Relaxed structures from a DFT study of a free-standing (112) film of 8 cation layers cut from tetragonal (P42/nmc) HfO2; indexed on a 3.6 × 3.6 × 5.2 Å cell, with 1 H2O taken up on each face per 36 Å² cell

They can include metastable forms, forms that only their symmetry keeps from distorting, and reference structures, such as a clean host or a free molecule. Many lattices were held, and may come from another functional. Learned potentials proposed many of the starting structures, and made any amorphous part.

A film (4 H, 16 Hf and 34 O atoms), relaxed in r2SCAN+rVV10:
54
Lattice="5.0421 0 0 0 7.2123 0 0 0 31.3" pbc="T T F"
H 1.634 4.178 7.009
H 1.895 1.815 7.553
O 2.08 3.626 7.653
O 1.881 0.92 7.936
O 3.963 5.739 9.214
Hf 2.755 0.236 9.512
Hf 2.737 4.092 9.452
O 1.545 5.802 9.586
O 3.7 2.209 9.665
O 1.285 3.632 10.854
Hf 0.129 5.737 10.953
O 1.407 0.682 11.123
O 3.961 0.155 11.309
Hf 4.911 2.167 11.317
O 3.837 4.207 11.403
O 3.527 2.12 12.814
O 1.065 5.629 12.764
Hf 2.427 0.404 12.999
Hf 2.459 4.014 13.015
O 1.045 2.417 13.153
O 3.448 5.909 13.407
O 1.103 0.291 14.58
O 3.732 3.824 14.649
Hf 4.962 5.842 14.744
Hf 5.009 2.212 14.899
O 3.658 0.662 14.956
O 1.225 4.232 14.962
O 1.276 2.092 16.486
Hf 2.543 4.127 16.531
O 3.875 5.688 16.495
Hf 2.599 0.495 16.709
O 3.818 2.522 16.794
O 1.375 6.062 16.813
O 4.113 0.442 18.04
O 1.474 3.944 18.277
Hf 0.061 2.326 18.425
Hf 0.094 5.938 18.439
O 4.045 4.214 18.634
O 1.446 0.676 18.674
O 3.708 2.144 20.044
Hf 2.65 4.161 20.115
O 3.588 6.192 20.108
O 1.1 5.632 20.338
Hf 2.38 0.61 20.486
O 1.219 2.679 20.54
O 3.862 4.158 21.771
O 0.974 0.511 21.865
Hf 4.772 6.104 21.918
Hf 4.84 2.239 21.99
O 3.593 0.57 22.218
O 0.546 2.833 23.653
O 0.427 5.545 23.688
H 0.551 3.754 23.973
H 0.913 6.113 24.291

A film (4 H, 16 Hf and 34 O atoms), relaxed in r2SCAN+rVV10:
54
Lattice="5.0421 0 0 0 7.2123 0 0 0 31.1" pbc="T T F"
H 1.617 0.233 6.983
H 1.98 2.593 7.302
O 2.104 0.801 7.585
O 1.986 3.514 7.622
O 3.983 5.775 9.056
Hf 2.736 4.106 9.284
Hf 2.804 0.241 9.355
O 1.56 5.835 9.411
O 3.713 2.188 9.504
O 1.315 3.667 10.735
Hf 0.153 5.736 10.79
O 1.433 0.713 10.934
O 3.987 0.154 11.165
Hf 4.926 2.184 11.16
O 3.867 4.201 11.231
O 3.535 2.13 12.646
O 1.086 5.67 12.602
Hf 2.439 0.406 12.834
Hf 2.469 4.022 12.845
O 1.059 2.402 12.994
O 3.463 5.905 13.238
O 1.145 0.29 14.449
O 3.745 3.827 14.482
Hf 4.974 5.851 14.581
Hf 5.016 2.219 14.734
O 3.688 0.655 14.78
O 1.241 4.24 14.781
O 1.278 2.105 16.32
O 3.873 5.69 16.32
Hf 2.545 4.126 16.366
Hf 2.587 0.494 16.52
O 3.816 2.519 16.618
O 1.373 6.056 16.65
O 4.098 0.44 17.863
O 1.459 3.944 18.106
Hf 0.05 2.323 18.256
Hf 0.08 5.939 18.266
O 1.432 0.674 18.498
O 4.025 4.215 18.454
O 3.693 2.144 19.869
Hf 2.634 4.161 19.94
O 3.573 6.192 19.935
O 1.084 5.631 20.166
Hf 2.365 0.609 20.311
O 1.203 2.677 20.363
O 3.847 4.157 21.596
O 0.958 0.511 21.689
Hf 4.756 6.104 21.745
Hf 4.824 2.239 21.815
O 3.577 0.57 22.044
O 0.534 2.833 23.476
O 0.414 5.546 23.515
H 0.539 3.754 23.796
H 0.9 6.115 24.117

A film (4 H, 16 Hf and 34 O atoms), relaxed in r2SCAN+rVV10:
54
Lattice="5.0421 0 0 0 7.2123 0 0 0 31.3" pbc="T T F"
H 1.627 0.224 7.008
H 1.978 2.584 7.333
O 2.114 0.792 7.61
O 1.978 3.504 7.655
O 3.976 5.768 9.087
Hf 2.729 4.099 9.315
Hf 2.798 0.234 9.386
O 1.553 5.829 9.439
O 3.707 2.182 9.535
O 1.309 3.661 10.767
Hf 0.147 5.73 10.819
O 1.428 0.707 10.966
O 3.982 0.147 11.196
Hf 4.919 2.178 11.19
O 3.862 4.195 11.262
O 1.082 5.664 12.631
O 3.527 2.124 12.674
Hf 2.433 0.401 12.866
Hf 2.465 4.014 12.879
O 1.054 2.395 13.028
O 3.457 5.898 13.265
O 1.148 0.278 14.489
O 3.747 3.819 14.512
Hf 4.968 5.844 14.601
O 3.69 0.65 14.811
Hf 5.02 2.213 14.771
O 1.246 4.245 14.818
O 1.292 2.106 16.344
O 3.898 5.679 16.349
Hf 2.552 4.126 16.406
Hf 2.597 0.496 16.56
O 3.828 2.514 16.655
O 1.408 6.049 16.718
O 4.111 0.43 17.899
O 1.472 3.925 18.151
Hf 0.059 2.324 18.289
Hf 0.091 5.936 18.306
O 1.451 0.706 18.54
O 4.033 4.218 18.49
O 3.721 2.132 19.901
Hf 2.648 4.171 19.987
O 3.599 6.183 19.995
O 1.111 5.657 20.183
Hf 2.387 0.601 20.351
O 1.231 2.706 20.447
O 3.859 4.13 21.639
O 0.972 0.537 21.719
Hf 4.804 6.103 21.794
Hf 4.822 2.245 21.851
O 3.596 0.599 22.09
O 0.632 5.421 23.372
O 0.434 2.715 23.649
H 0.618 4.525 23.754
H 0.884 2.164 24.292

A film (4 H, 16 Hf and 34 O atoms), relaxed in r2SCAN+rVV10:
54
Lattice="5.0421 0 0 0 7.2123 0 0 0 31.2" pbc="T T F"
H 1.626 0.23 7.025
H 1.985 2.591 7.347
O 2.108 0.798 7.63
O 1.989 3.512 7.668
O 3.979 5.774 9.105
Hf 2.731 4.105 9.333
Hf 2.8 0.24 9.403
O 1.555 5.834 9.458
O 3.707 2.187 9.554
O 1.308 3.666 10.782
Hf 0.149 5.735 10.838
O 1.428 0.711 10.984
O 3.982 0.151 11.214
Hf 4.921 2.183 11.209
O 3.861 4.201 11.28
O 3.529 2.128 12.694
O 1.081 5.668 12.651
Hf 2.434 0.405 12.883
Hf 2.465 4.02 12.895
O 1.054 2.403 13.043
O 3.458 5.904 13.289
O 1.141 0.289 14.498
O 3.742 3.825 14.531
Hf 4.971 5.85 14.628
O 3.685 0.656 14.831
Hf 5.016 2.218 14.786
O 1.238 4.24 14.832
O 1.281 2.104 16.37
Hf 2.545 4.126 16.416
O 3.876 5.688 16.371
Hf 2.59 0.494 16.573
O 3.819 2.52 16.67
O 1.378 6.056 16.705
O 4.102 0.44 17.913
O 1.463 3.942 18.158
Hf 0.053 2.324 18.308
Hf 0.083 5.939 18.318
O 4.03 4.216 18.508
O 1.436 0.677 18.551
O 3.698 2.144 19.922
Hf 2.638 4.162 19.993
O 3.578 6.193 19.988
O 1.089 5.633 20.218
Hf 2.368 0.61 20.364
O 1.209 2.678 20.419
O 3.852 4.158 21.648
O 0.962 0.511 21.744
Hf 4.76 6.105 21.798
Hf 4.828 2.239 21.869
O 3.581 0.57 22.097
O 0.529 2.833 23.533
O 0.411 5.546 23.571
H 0.533 3.754 23.854
H 0.894 6.114 24.175

A film (4 H, 16 Hf and 34 O atoms), relaxed in r2SCAN+rVV10:
54
Lattice="5.0421 0 0 0 7.2123 0 0 0 32.3" pbc="T T F"
H 3.063 0.389 7.022
H 2.823 5.168 7.582
O 2.746 7.042 7.733
O 2.868 4.277 7.967
O 1.074 1.887 9.421
Hf 2.343 0.267 9.593
O 3.498 2.052 9.704
Hf 2.234 3.629 9.665
O 1.406 5.622 9.942
O 4.015 7.024 10.659
Hf 4.872 1.81 11.101
O 3.571 4.215 11.275
O 1.022 3.518 11.494
Hf 0.125 5.586 11.536
O 1.253 0.377 11.722
O 3.549 1.839 12.651
Hf 2.565 3.72 13.037
O 1.357 5.441 13.273
O 3.905 6.152 13.254
Hf 2.376 0.333 13.473
O 1.386 2.249 13.869
O 3.954 3.801 14.512
Hf 4.911 5.701 14.984
O 1.221 0.04 15.206
O 3.705 0.771 15.198
Hf 0.059 2.3 15.386
O 1.059 4.219 15.799
O 3.579 5.715 16.499
Hf 2.58 0.422 16.912
O 1.183 1.95 17.099
O 3.74 2.681 17.093
Hf 2.389 4.233 17.314
O 1.432 6.135 17.786
O 3.904 0.472 18.43
Hf 4.896 2.388 18.825
O 1.381 3.784 19.043
O 3.874 4.494 19.025
Hf 0.043 6.213 19.26
O 1.026 0.883 19.646
O 3.771 2.346 20.575
Hf 2.643 4.35 20.761
O 3.539 6.417 20.805
O 1.047 5.721 21.023
Hf 2.348 0.913 21.196
O 1.49 2.912 21.637
O 3.925 4.312 22.354
O 0.974 0.67 22.594
Hf 4.752 6.307 22.633
Hf 4.861 2.456 22.705
O 3.592 0.837 22.877
O 0.344 5.657 24.33
O 0.219 2.893 24.566
H 0.297 4.767 24.715
H 0.533 2.333 25.278
